Relaxed structures from a DFT study of IrF6 adsorbed on Ir(111) precovered with 3.9 NH per nm²

They can include metastable forms and reference structures, such as a clean host or a free molecule. Learned potentials proposed many of the starting structures, and made any amorphous part.

A slab (F6H4Ir97N4, net moment 1.1 μB), relaxed in rev-vdW-DF2 with the first 64 atoms held:
111
Lattice="10.9144 0 0 -5.4572 9.4522 0 0 0 27.5" pbc="T T F"
Ir 1.364 0.788 6
Ir 4.093 0.788 6
Ir 6.822 0.788 6
Ir 9.55 0.788 6
Ir 0 3.151 6
Ir 2.729 3.151 6
Ir 5.457 3.151 6
Ir 8.186 3.151 6
Ir -1.364 5.514 6
Ir 1.364 5.514 6
Ir 4.093 5.514 6
Ir 6.822 5.514 6
Ir -2.729 7.877 6
Ir 0 7.877 6
Ir 2.729 7.877 6
Ir 5.457 7.877 6
Ir 0 0 8.228
Ir 2.729 0 8.228
Ir 5.457 0 8.228
Ir 8.186 0 8.228
Ir -1.364 2.363 8.228
Ir 1.364 2.363 8.228
Ir 4.093 2.363 8.228
Ir 6.822 2.363 8.228
Ir -2.729 4.726 8.228
Ir 0 4.726 8.228
Ir 2.729 4.726 8.228
Ir 5.457 4.726 8.228
Ir -4.093 7.089 8.228
Ir -1.364 7.089 8.228
Ir 1.364 7.089 8.228
Ir 4.093 7.089 8.228
Ir 0 1.575 10.456
Ir 2.729 1.575 10.456
Ir 5.457 1.575 10.456
Ir 8.186 1.575 10.456
Ir -1.364 3.938 10.456
Ir 1.364 3.938 10.456
Ir 4.093 3.938 10.456
Ir 6.822 3.938 10.456
Ir -2.729 6.301 10.456
Ir 0 6.301 10.456
Ir 2.729 6.301 10.456
Ir 5.457 6.301 10.456
Ir -4.093 8.665 10.456
Ir -1.364 8.665 10.456
Ir 1.364 8.665 10.456
Ir 4.093 8.665 10.456
Ir 1.364 0.788 12.684
Ir 4.093 0.788 12.684
Ir 6.822 0.788 12.684
Ir 9.55 0.788 12.684
Ir 0 3.151 12.684
Ir 2.729 3.151 12.684
Ir 5.457 3.151 12.684
Ir 8.186 3.151 12.684
Ir -1.364 5.514 12.684
Ir 1.364 5.514 12.684
Ir 4.093 5.514 12.684
Ir 6.822 5.514 12.684
Ir -2.729 7.877 12.684
Ir 0 7.877 12.684
Ir 2.729 7.877 12.684
Ir 5.457 7.877 12.684
Ir 5.459 0 14.919
Ir -1.364 2.365 14.858
Ir 1.363 2.357 14.896
Ir 4.097 2.367 14.939
Ir 6.83 2.364 14.909
Ir 0.004 4.719 14.901
Ir 2.738 4.743 14.892
Ir 5.467 4.725 14.857
Ir 8.183 4.725 14.905
Ir -1.361 7.084 14.902
Ir 1.367 7.087 14.861
Ir 4.11 7.067 14.936
Ir 6.82 7.079 14.878
Ir -2.726 9.445 14.921
Ir 2.743 9.446 14.906
Ir 5.453 9.445 14.891
Ir 5.481 1.544 17.105
Ir 0.032 1.552 17.148
Ir 2.716 1.581 17.111
Ir 8.169 1.555 17.141
Ir 1.4 3.92 17.05
Ir 4.06 3.949 17.117
Ir 6.818 3.927 17.12
Ir -4.1 8.695 17.115
Ir -1.357 8.681 17.086
Ir 1.393 8.697 17.135
Ir 4.108 8.663 17.055
Ir -1.352 3.98 17.164
Ir -2.664 6.277 17.159
Ir -0.033 6.258 17.157
Ir 2.713 6.298 17.155
Ir 5.408 6.331 17.337
N -1.355 2.36 18.358
N 5.44 4.593 18.415
N 1.32 7.117 18.373
N -3.968 7.165 18.397
F -1.356 8.563 19.234
F 2.681 1.603 19.285
F 5.514 1.649 19.271
H -1.353 2.346 19.385
H 5.426 4.467 19.437
H -3.875 7.244 19.419
H 1.283 7.154 19.4
Ir 4.113 0.754 20.394
F -2.706 9.357 21.413
F 0.044 9.381 21.392
F 4.129 2.324 21.466

A slab (F6H4Ir97N4, net moment 1.1 μB), relaxed in rev-vdW-DF2 with the first 64 atoms held:
111
Lattice="10.9144 0 0 -5.4572 9.4522 0 0 0 27.5" pbc="T T F"
Ir 1.364 0.788 6
Ir 4.093 0.788 6
Ir 6.822 0.788 6
Ir 9.55 0.788 6
Ir 0 3.151 6
Ir 2.729 3.151 6
Ir 5.457 3.151 6
Ir 8.186 3.151 6
Ir -1.364 5.514 6
Ir 1.364 5.514 6
Ir 4.093 5.514 6
Ir 6.822 5.514 6
Ir -2.729 7.877 6
Ir 0 7.877 6
Ir 2.729 7.877 6
Ir 5.457 7.877 6
Ir 0 0 8.228
Ir 2.729 0 8.228
Ir 5.457 0 8.228
Ir 8.186 0 8.228
Ir -1.364 2.363 8.228
Ir 1.364 2.363 8.228
Ir 4.093 2.363 8.228
Ir 6.822 2.363 8.228
Ir -2.729 4.726 8.228
Ir 0 4.726 8.228
Ir 2.729 4.726 8.228
Ir 5.457 4.726 8.228
Ir -4.093 7.089 8.228
Ir -1.364 7.089 8.228
Ir 1.364 7.089 8.228
Ir 4.093 7.089 8.228
Ir 0 1.575 10.456
Ir 2.729 1.575 10.456
Ir 5.457 1.575 10.456
Ir 8.186 1.575 10.456
Ir -1.364 3.938 10.456
Ir 1.364 3.938 10.456
Ir 4.093 3.938 10.456
Ir 6.822 3.938 10.456
Ir -2.729 6.301 10.456
Ir 0 6.301 10.456
Ir 2.729 6.301 10.456
Ir 5.457 6.301 10.456
Ir -4.093 8.665 10.456
Ir -1.364 8.665 10.456
Ir 1.364 8.665 10.456
Ir 4.093 8.665 10.456
Ir 1.364 0.788 12.684
Ir 4.093 0.788 12.684
Ir 6.822 0.788 12.684
Ir 9.55 0.788 12.684
Ir 0 3.151 12.684
Ir 2.729 3.151 12.684
Ir 5.457 3.151 12.684
Ir 8.186 3.151 12.684
Ir -1.364 5.514 12.684
Ir 1.364 5.514 12.684
Ir 4.093 5.514 12.684
Ir 6.822 5.514 12.684
Ir -2.729 7.877 12.684
Ir 0 7.877 12.684
Ir 2.729 7.877 12.684
Ir 5.457 7.877 12.684
Ir -1.363 2.376 14.908
Ir 1.357 2.353 14.903
Ir 4.09 2.363 14.899
Ir 6.815 2.356 14.906
Ir -2.723 4.734 14.897
Ir 0.016 4.716 14.887
Ir 2.734 4.723 14.881
Ir 5.457 4.733 14.91
Ir -4.087 7.086 14.884
Ir -1.365 7.08 14.902
Ir 1.36 7.09 14.922
Ir 4.108 7.097 14.91
Ir -5.451 9.446 14.893
Ir -2.721 9.446 14.921
Ir -0.006 9.45 14.93
Ir 2.732 9.449 14.886
Ir 2.696 1.546 17.142
Ir 5.508 1.57 17.108
Ir 8.187 1.623 17.141
Ir 6.795 3.889 17.055
Ir 0.054 6.263 17.131
Ir 2.735 6.334 17.069
Ir 1.338 8.617 17.105
Ir -4.078 8.681 17.128
Ir -1.362 8.707 17.089
Ir 4.058 8.656 17.142
Ir -0.022 1.571 17.156
Ir 1.39 3.915 17.162
Ir -1.339 3.956 17.151
Ir 4.128 3.97 17.163
Ir -2.736 6.281 17.225
Ir 5.418 6.28 17.152
N 9.502 0.774 18.405
N 2.781 3.124 18.397
N -1.293 5.521 18.434
N 6.76 7.133 18.404
F -1.408 8.561 19.249
F 5.401 1.625 19.272
F 1.441 8.666 19.271
H 9.454 0.772 19.432
H 2.801 3.093 19.424
H 6.751 7.169 19.43
H -1.251 5.547 19.461
Ir -0.019 9.429 20.412
F 4.032 0.738 21.437
F -0.014 7.83 21.437
F 6.792 0.788 21.466

A slab (F6H4Ir97N4), relaxed in rev-vdW-DF2 with the first 64 atoms held:
111
Lattice="10.9144 0 0 -5.4572 9.4522 0 0 0 27.5" pbc="T T F"
Ir 1.364 0.788 6
Ir 4.093 0.788 6
Ir 6.822 0.788 6
Ir 9.55 0.788 6
Ir 0 3.151 6
Ir 2.729 3.151 6
Ir 5.457 3.151 6
Ir 8.186 3.151 6
Ir -1.364 5.514 6
Ir 1.364 5.514 6
Ir 4.093 5.514 6
Ir 6.822 5.514 6
Ir -2.729 7.877 6
Ir 0 7.877 6
Ir 2.729 7.877 6
Ir 5.457 7.877 6
Ir 0 0 8.228
Ir 2.729 0 8.228
Ir 5.457 0 8.228
Ir 8.186 0 8.228
Ir -1.364 2.363 8.228
Ir 1.364 2.363 8.228
Ir 4.093 2.363 8.228
Ir 6.822 2.363 8.228
Ir -2.729 4.726 8.228
Ir 0 4.726 8.228
Ir 2.729 4.726 8.228
Ir 5.457 4.726 8.228
Ir -4.093 7.089 8.228
Ir -1.364 7.089 8.228
Ir 1.364 7.089 8.228
Ir 4.093 7.089 8.228
Ir 0 1.575 10.456
Ir 2.729 1.575 10.456
Ir 5.457 1.575 10.456
Ir 8.186 1.575 10.456
Ir -1.364 3.938 10.456
Ir 1.364 3.938 10.456
Ir 4.093 3.938 10.456
Ir 6.822 3.938 10.456
Ir -2.729 6.301 10.456
Ir 0 6.301 10.456
Ir 2.729 6.301 10.456
Ir 5.457 6.301 10.456
Ir -4.093 8.665 10.456
Ir -1.364 8.665 10.456
Ir 1.364 8.665 10.456
Ir 4.093 8.665 10.456
Ir 1.364 0.788 12.684
Ir 4.093 0.788 12.684
Ir 6.822 0.788 12.684
Ir 9.55 0.788 12.684
Ir 0 3.151 12.684
Ir 2.729 3.151 12.684
Ir 5.457 3.151 12.684
Ir 8.186 3.151 12.684
Ir -1.364 5.514 12.684
Ir 1.364 5.514 12.684
Ir 4.093 5.514 12.684
Ir 6.822 5.514 12.684
Ir -2.729 7.877 12.684
Ir 0 7.877 12.684
Ir 2.729 7.877 12.684
Ir 5.457 7.877 12.684
Ir 4.093 7.086 14.84
Ir 0.003 9.445 14.847
Ir 2.729 0.002 14.864
Ir 8.188 0.002 14.946
Ir 9.554 2.347 14.894
Ir 1.372 2.369 14.906
Ir 4.085 2.358 14.915
Ir 6.821 2.36 14.897
Ir -2.719 4.728 14.895
Ir 0.006 4.734 14.85
Ir 5.461 4.731 14.902
Ir -4.07 7.094 14.915
Ir 1.369 7.088 14.917
Ir 5.459 9.438 14.914
Ir 2.741 4.716 14.955
Ir -1.363 7.111 14.992
Ir -0.015 1.55 17.055
Ir 5.471 1.576 17.084
Ir 8.22 1.619 17.106
Ir -1.339 3.917 17.089
Ir 4.137 3.898 17.118
Ir 6.829 3.927 17.089
Ir -2.762 6.25 17.107
Ir 0.039 6.278 17.147
Ir 2.755 6.318 17.135
Ir 5.478 6.319 17.087
Ir -4.068 8.67 17.121
Ir 1.364 8.654 17.124
Ir 2.709 1.62 17.161
Ir 1.414 3.911 17.195
Ir 4.106 8.694 17.186
Ir -1.335 8.607 17.339
N 2.658 0.054 18.423
N 5.586 0.094 18.424
N -0.018 4.691 18.388
N 4.144 7.063 18.389
F 7.886 2.108 19.129
F 4.74 3.937 19.133
F -3.03 5.727 19.133
H 2.61 0.08 19.449
H 5.678 0.241 19.44
H -0.128 4.667 19.412
H 4.215 6.975 19.413
Ir 6.835 3.915 19.736
F 6.013 2.49 20.699
F 8.462 3.914 20.722
F 6.022 5.323 20.724

A slab (F6H4Ir97N4, net moment 1.2 μB), relaxed in rev-vdW-DF2 with the first 64 atoms held:
111
Lattice="10.9144 0 0 -5.4572 9.4522 0 0 0 27.5" pbc="T T F"
Ir 1.364 0.788 6
Ir 4.093 0.788 6
Ir 6.822 0.788 6
Ir 9.55 0.788 6
Ir 0 3.151 6
Ir 2.729 3.151 6
Ir 5.457 3.151 6
Ir 8.186 3.151 6
Ir -1.364 5.514 6
Ir 1.364 5.514 6
Ir 4.093 5.514 6
Ir 6.822 5.514 6
Ir -2.729 7.877 6
Ir 0 7.877 6
Ir 2.729 7.877 6
Ir 5.457 7.877 6
Ir 0 0 8.228
Ir 2.729 0 8.228
Ir 5.457 0 8.228
Ir 8.186 0 8.228
Ir -1.364 2.363 8.228
Ir 1.364 2.363 8.228
Ir 4.093 2.363 8.228
Ir 6.822 2.363 8.228
Ir -2.729 4.726 8.228
Ir 0 4.726 8.228
Ir 2.729 4.726 8.228
Ir 5.457 4.726 8.228
Ir -4.093 7.089 8.228
Ir -1.364 7.089 8.228
Ir 1.364 7.089 8.228
Ir 4.093 7.089 8.228
Ir 0 1.575 10.456
Ir 2.729 1.575 10.456
Ir 5.457 1.575 10.456
Ir 8.186 1.575 10.456
Ir -1.364 3.938 10.456
Ir 1.364 3.938 10.456
Ir 4.093 3.938 10.456
Ir 6.822 3.938 10.456
Ir -2.729 6.301 10.456
Ir 0 6.301 10.456
Ir 2.729 6.301 10.456
Ir 5.457 6.301 10.456
Ir -4.093 8.665 10.456
Ir -1.364 8.665 10.456
Ir 1.364 8.665 10.456
Ir 4.093 8.665 10.456
Ir 1.364 0.788 12.684
Ir 4.093 0.788 12.684
Ir 6.822 0.788 12.684
Ir 9.55 0.788 12.684
Ir 0 3.151 12.684
Ir 2.729 3.151 12.684
Ir 5.457 3.151 12.684
Ir 8.186 3.151 12.684
Ir -1.364 5.514 12.684
Ir 1.364 5.514 12.684
Ir 4.093 5.514 12.684
Ir 6.822 5.514 12.684
Ir -2.729 7.877 12.684
Ir 0 7.877 12.684
Ir 2.729 7.877 12.684
Ir 5.457 7.877 12.684
Ir 5.463 0.003 14.931
Ir 8.197 0 14.931
Ir -1.35 2.351 14.885
Ir 1.37 2.366 14.903
Ir 4.106 2.366 14.906
Ir 6.835 2.362 14.895
Ir -0.008 4.717 14.904
Ir 2.732 4.727 14.896
Ir 5.464 4.726 14.875
Ir 8.182 4.716 14.902
Ir -1.36 7.094 14.899
Ir 1.373 7.089 14.889
Ir 4.097 7.08 14.926
Ir 6.806 7.086 14.913
Ir -2.733 9.446 14.914
Ir 5.457 9.449 14.855
Ir 5.42 1.547 17.095
Ir 2.741 1.621 17.058
Ir 8.187 1.575 17.123
Ir 4.089 3.911 17.138
Ir -2.689 6.346 17.061
Ir -0.039 6.276 17.14
Ir 2.712 6.33 17.135
Ir 5.458 6.278 17.13
Ir -4.063 8.628 17.149
Ir -1.37 8.64 17.11
Ir 4.079 8.643 17.137
Ir 1.387 8.697 17.105
Ir 0.048 1.591 17.153
Ir -1.374 3.918 17.163
Ir 1.35 3.91 17.169
Ir 6.83 3.952 17.245
N 8.214 3.088 18.445
N 5.379 4.734 18.433
N 1.351 5.534 18.393
N -5.445 9.44 18.367
F 5.497 1.661 19.259
F 1.408 8.594 19.264
F -1.408 8.674 19.296
H 1.327 5.581 19.42
H -5.435 9.435 19.394
H 8.208 3.04 19.473
H 5.344 4.721 19.459
Ir 5.493 0.024 20.423
F 6.903 0.826 21.417
F 4.165 0.855 21.49
F 0.051 7.899 21.48

A slab (F6H4Ir97N4), relaxed in rev-vdW-DF2 with the first 64 atoms held:
111
Lattice="10.9144 0 0 -5.4572 9.4522 0 0 0 27.5" pbc="T T F"
Ir 1.364 0.788 6
Ir 4.093 0.788 6
Ir 6.822 0.788 6
Ir 9.55 0.788 6
Ir 0 3.151 6
Ir 2.729 3.151 6
Ir 5.457 3.151 6
Ir 8.186 3.151 6
Ir -1.364 5.514 6
Ir 1.364 5.514 6
Ir 4.093 5.514 6
Ir 6.822 5.514 6
Ir -2.729 7.877 6
Ir 0 7.877 6
Ir 2.729 7.877 6
Ir 5.457 7.877 6
Ir 0 0 8.228
Ir 2.729 0 8.228
Ir 5.457 0 8.228
Ir 8.186 0 8.228
Ir -1.364 2.363 8.228
Ir 1.364 2.363 8.228
Ir 4.093 2.363 8.228
Ir 6.822 2.363 8.228
Ir -2.729 4.726 8.228
Ir 0 4.726 8.228
Ir 2.729 4.726 8.228
Ir 5.457 4.726 8.228
Ir -4.093 7.089 8.228
Ir -1.364 7.089 8.228
Ir 1.364 7.089 8.228
Ir 4.093 7.089 8.228
Ir 0 1.575 10.456
Ir 2.729 1.575 10.456
Ir 5.457 1.575 10.456
Ir 8.186 1.575 10.456
Ir -1.364 3.938 10.456
Ir 1.364 3.938 10.456
Ir 4.093 3.938 10.456
Ir 6.822 3.938 10.456
Ir -2.729 6.301 10.456
Ir 0 6.301 10.456
Ir 2.729 6.301 10.456
Ir 5.457 6.301 10.456
Ir -4.093 8.665 10.456
Ir -1.364 8.665 10.456
Ir 1.364 8.665 10.456
Ir 4.093 8.665 10.456
Ir 1.364 0.788 12.684
Ir 4.093 0.788 12.684
Ir 6.822 0.788 12.684
Ir 9.55 0.788 12.684
Ir 0 3.151 12.684
Ir 2.729 3.151 12.684
Ir 5.457 3.151 12.684
Ir 8.186 3.151 12.684
Ir -1.364 5.514 12.684
Ir 1.364 5.514 12.684
Ir 4.093 5.514 12.684
Ir 6.822 5.514 12.684
Ir -2.729 7.877 12.684
Ir 0 7.877 12.684
Ir 2.729 7.877 12.684
Ir 5.457 7.877 12.684
Ir 0.007 4.727 14.848
Ir 4.093 7.09 14.844
Ir 0.003 9.444 14.846
Ir 8.187 0.007 14.946
Ir -1.355 2.346 14.913
Ir 1.37 2.369 14.897
Ir 4.085 2.361 14.913
Ir 6.821 2.359 14.907
Ir -2.718 4.718 14.899
Ir 5.467 4.732 14.902
Ir -4.076 7.095 14.909
Ir 1.372 7.085 14.919
Ir -2.72 9.447 14.901
Ir 5.455 9.446 14.908
Ir 2.746 4.716 14.955
Ir -1.367 7.082 14.954
Ir 5.446 1.565 17.088
Ir 8.22 1.617 17.11
Ir -1.341 3.917 17.085
Ir 4.132 3.888 17.112
Ir 6.832 3.934 17.087
Ir -2.769 6.294 17.107
Ir 0.017 6.284 17.142
Ir 2.749 6.303 17.137
Ir 5.474 6.323 17.087
Ir 1.363 8.656 17.135
Ir -0.003 1.535 17.156
Ir 2.717 1.598 17.152
Ir 1.395 3.952 17.178
Ir -1.346 8.633 17.179
Ir -4.05 8.656 17.163
Ir 4.069 8.671 17.182
N 5.486 0.037 18.393
N 1.376 0.782 18.418
N -0.035 4.707 18.393
N 4.133 7.05 18.394
F 7.876 2.111 19.13
F 4.738 3.945 19.128
F -3.022 5.739 19.128
H 5.533 0.14 19.416
H 1.377 0.784 19.444
H -0.15 4.691 19.416
H 4.206 6.956 19.417
Ir 6.836 3.931 19.732
F 6.016 2.52 20.71
F 8.468 3.927 20.71
F 6.023 5.345 20.711

A slab (H4Ir96N4), relaxed in rev-vdW-DF2 with the first 64 atoms held:
104
Lattice="10.9144 0 0 -5.4572 9.4522 0 0 0 27.5" pbc="T T F"
Ir 1.364 0.788 6
Ir 4.093 0.788 6
Ir 6.822 0.788 6
Ir 9.55 0.788 6
Ir 0 3.151 6
Ir 2.729 3.151 6
Ir 5.457 3.151 6
Ir 8.186 3.151 6
Ir -1.364 5.514 6
Ir 1.364 5.514 6
Ir 4.093 5.514 6
Ir 6.822 5.514 6
Ir -2.729 7.877 6
Ir 0 7.877 6
Ir 2.729 7.877 6
Ir 5.457 7.877 6
Ir 0 0 8.228
Ir 2.729 0 8.228
Ir 5.457 0 8.228
Ir 8.186 0 8.228
Ir -1.364 2.363 8.228
Ir 1.364 2.363 8.228
Ir 4.093 2.363 8.228
Ir 6.822 2.363 8.228
Ir -2.729 4.726 8.228
Ir 0 4.726 8.228
Ir 2.729 4.726 8.228
Ir 5.457 4.726 8.228
Ir -4.093 7.089 8.228
Ir -1.364 7.089 8.228
Ir 1.364 7.089 8.228
Ir 4.093 7.089 8.228
Ir 0 1.575 10.456
Ir 2.729 1.575 10.456
Ir 5.457 1.575 10.456
Ir 8.186 1.575 10.456
Ir -1.364 3.938 10.456
Ir 1.364 3.938 10.456
Ir 4.093 3.938 10.456
Ir 6.822 3.938 10.456
Ir -2.729 6.301 10.456
Ir 0 6.301 10.456
Ir 2.729 6.301 10.456
Ir 5.457 6.301 10.456
Ir -4.093 8.665 10.456
Ir -1.364 8.665 10.456
Ir 1.364 8.665 10.456
Ir 4.093 8.665 10.456
Ir 1.364 0.788 12.684
Ir 4.093 0.788 12.684
Ir 6.822 0.788 12.684
Ir 9.55 0.788 12.684
Ir 0 3.151 12.684
Ir 2.729 3.151 12.684
Ir 5.457 3.151 12.684
Ir 8.186 3.151 12.684
Ir -1.364 5.514 12.684
Ir 1.364 5.514 12.684
Ir 4.093 5.514 12.684
Ir 6.822 5.514 12.684
Ir -2.729 7.877 12.684
Ir 0 7.877 12.684
Ir 2.729 7.877 12.684
Ir 5.457 7.877 12.684
Ir -1.363 2.372 14.92
Ir 1.359 2.356 14.911
Ir 4.086 2.367 14.893
Ir 6.83 2.368 14.893
Ir -2.722 4.736 14.904
Ir 0.011 4.715 14.897
Ir 2.733 4.721 14.889
Ir 5.455 4.731 14.915
Ir -4.087 7.085 14.888
Ir -1.371 7.074 14.9
Ir 1.36 7.075 14.909
Ir 4.108 7.097 14.914
Ir -5.45 9.446 14.903
Ir -0.006 9.449 14.886
Ir -2.735 9.451 14.91
Ir 2.74 9.451 14.879
Ir 5.52 1.538 17.078
Ir 6.786 3.873 17.065
Ir -1.344 3.955 17.141
Ir 2.721 6.347 17.077
Ir 5.412 6.278 17.147
Ir 1.309 8.628 17.073
Ir -4.06 8.681 17.15
Ir -1.337 8.73 17.062
Ir 2.73 1.532 17.165
Ir -0.017 1.573 17.15
Ir 8.16 1.606 17.172
Ir 1.386 3.919 17.155
Ir 4.134 3.955 17.175
Ir -2.731 6.301 17.242
Ir 0.052 6.296 17.161
Ir 4.04 8.653 17.158
N 9.517 0.782 18.407
N 2.766 3.133 18.399
N -1.297 5.503 18.438
N 6.735 7.12 18.413
H 9.519 0.79 19.431
H 2.755 3.135 19.423
H 6.693 7.139 19.437
H -1.272 5.48 19.462
